Relaxed structures from a DFT study of a free-standing 0.66 nm thick (111) film of Rh (Fm-3m); 3 atomic layers

They can include metastable forms, forms that only their symmetry keeps from distorting, and reference structures, such as a clean host or a free molecule. Many lattices were held, and may come from another functional.

A film (3 Rh atoms), relaxed in PBEsol:
3
Lattice="2.6902 0 0 1.3451 2.3298 0 0 0 19.4" pbc="T T F"
Rh 2.69 1.553 7.587
Rh 1.345 0.777 9.7
Rh 0 0 11.813

A film (3 Rh atoms), relaxed in r2SCAN:
3
Lattice="2.6902 0 0 1.3451 2.3298 0 0 0 19.4" pbc="T T F"
Rh 2.69 1.553 7.565
Rh 1.345 0.777 9.7
Rh 0 0 11.835
